Relaxed surfaces of IrRh5Se8 (P2/m)

Miller indices refer to the conventional cell with roughly a = 10.9 Å, b = 11.3 Å, c = 6.5 Å, beta = 109.0°. A slab's termination, or an adsorbate's site, needn't be the most stable one. Unless it was free, the lattice is the bulk crystal's, which may come from another functional.

A (100) slab (3 Ir, 15 Rh and 24 Se atoms), relaxed in r2SCAN with the first 18 atoms held:
42
Lattice="6.5614 0 0 0 11.4566 0 0 0 22.6021" pbc="T T F"
Se 1.467 5.728 9.582
Se 5.42 0 9.93
Se 2.089 1.801 10.032
Se 2.089 9.656 10.032
Rh 3.118 4.058 10.086
Rh 3.118 7.399 10.086
Se 5.372 3.354 10.199
Rh 5.643 5.728 10.235
Se 5.372 8.103 10.199
Rh 5.764 0 12.387
Se 6.039 2.377 12.426
Se 6.039 9.079 12.426
Rh 1.726 1.676 12.532
Rh 1.726 9.781 12.532
Se 2.751 3.921 12.571
Se 2.751 7.535 12.571
Se 5.984 5.728 12.681
Se 3.376 0 13.029
Se 1.054 3.328 7
Se 1.054 8.129 7
Rh 1.082 5.728 7.301
Se 1.083 0 7.413
Se 4.326 1.896 7.378
Se 4.326 9.561 7.378
Rh 3.227 4.29 7.485
Rh 3.227 7.166 7.485
Se 5.156 5.728 7.772
Ir 3.221 0 8.744
Ir 6.517 1.884 8.672
Ir 6.517 9.572 8.672
Rh 4.885 3.852 13.942
Rh 1.633 5.728 13.864
Rh 4.885 7.604 13.942
Se 6.25 0 14.841
Rh 1.62 1.437 15.126
Rh 1.62 10.02 15.126
Se 0.528 3.792 15.24
Se 3.761 5.728 15.2
Se 0.528 7.664 15.24
Rh 3.762 0 15.315
Se 3.783 2.4 15.625
Se 3.783 9.057 15.625
